Relaxed structures from a DFT study of these cases:
- WCl5 adsorbed on amorphous HfO2 with 6.7 OH per nm²
- the reaction WCl5 → WCl4* + Cl* on amorphous HfO2 with 6.7 OH per nm²
- the reaction O-H* + WCl5 → O-WCl4* + HCl on amorphous HfO2 with 6.7 OH per nm²

They can include metastable forms and reference structures, such as a clean host or a free molecule. Learned potentials proposed many of the starting structures, and made any amorphous part.

A slab (Cl5H14Hf28O63W, net moment 1 μB), relaxed in r2SCAN+rVV10 with the first 49 atoms held:
111
Lattice="11.0452 0 0 -0.3012 10.8186 0 0 0 32.5" pbc="T T F"
H 3.936 6.808 6
O 4.146 7.474 6.655
H 0.503 1.544 7.021
H 2.618 3.776 7.006
O 1.034 0.885 7.479
O 1.971 3.436 7.627
H 6.892 8.544 7.691
O 1.544 9.102 7.87
O 9.528 8.735 8.066
Hf 3.057 7.979 8.209
H 4.377 10.627 8.22
O 2.018 6.307 8.3
O 4.565 9.685 8.312
O 6.901 8.256 8.61
Hf -0.088 9.996 8.558
O 10.165 4.413 8.75
Hf 2.333 1.742 8.914
O 4.261 1.958 8.916
Hf 1.026 4.792 8.981
H 6.879 6.044 8.958
O 9.872 0.572 9.287
O 6.962 5.309 9.578
O 7.57 2.533 9.751
Hf 8.725 8.243 9.782
O 1.72 0.124 9.932
Hf 5.617 9.168 10.042
O 1.548 3.061 10.13
Hf 8.717 4.309 10.109
O 3.958 7.954 10.117
Hf 5.618 2.347 10.356
O 9.403 6.454 10.39
O 10.53 9.066 10.431
O 5.564 0.263 10.567
Hf 8.797 1.012 10.78
O 7.66 9.826 10.836
O 0.983 5.385 10.872
O 5.046 4.194 10.951
O 6.887 7.56 10.973
O 9.74 2.813 11.216
Hf 6.206 5.764 11.69
O 1.466 8.172 11.661
Hf 0.732 10.249 11.7
Hf -0.152 6.857 11.828
Hf 0.517 3.438 11.92
O 7.726 4.499 11.956
O 4.279 2.08 12.061
O 6.846 1.814 12.203
Hf 3.387 7.977 12.179
O 5.192 9.052 12.168
O 9.984 0.179 12.236
O 1.007 1.499 12.357
O 4.196 6.15 12.377
O 10.281 5.054 12.598
O 2.801 10.181 12.571
Hf 5.179 0.311 12.661
Hf 4.043 3.955 12.816
O 9.411 8.12 12.82
Hf 7.387 8.701 12.752
O 2.051 4.061 13.154
O 6.82 6.851 13.419
O 6.718 10.442 13.539
Hf 7.403 3.166 13.596
O 5.787 4.342 13.622
O 0.447 9.919 13.731
O 0.4 6.859 13.92
Hf 10.753 1.074 13.976
O -0.075 3.164 14.182
O 8.823 1.764 14.265
O 3.007 8.118 14.276
O 4.439 0.188 14.551
Hf 10.266 5.134 14.582
O 3.802 2.8 14.665
Hf 2.258 10.114 14.747
O 8.282 4.739 14.797
Hf 10.149 8.617 14.767
O 7.894 8.655 14.928
O 6.475 1.82 15.047
H 5.016 6.652 14.965
O 1.502 1.267 15.093
Hf 1.865 3.332 15.071
O 3.232 5.319 15.133
Hf 7.882 0.221 15.218
Hf 7.523 6.627 15.297
O 9.574 10.511 15.309
Hf 1.855 6.855 15.396
O 9.548 6.825 15.639
O 0.793 4.993 15.831
O 5.484 6.513 15.806
O 0.961 8.655 15.872
Hf 4.707 1.635 15.972
O 3.347 -0.001 16.624
O 5.581 3.596 16.714
O 6.089 10.491 16.715
Hf 4.259 5.128 16.832
H 6.518 3.537 16.927
O 2.965 3.313 17.028
O 2.777 6.619 17.307
H 2.841 0 17.442
O 7.493 5.995 17.413
Cl 8.408 1.438 17.607
H 2.543 3.085 17.862
H 6.624 5.938 17.968
H 8.211 6.306 17.975
H 2.793 7.258 18.024
Cl 8.204 8.952 18.346
O 5.214 5.795 18.497
W 6.487 10.522 18.465
Cl 5.039 1.433 18.661
H 5.086 6.647 18.933
Cl 4.944 8.966 19.235
Cl 7.47 0.433 20.543
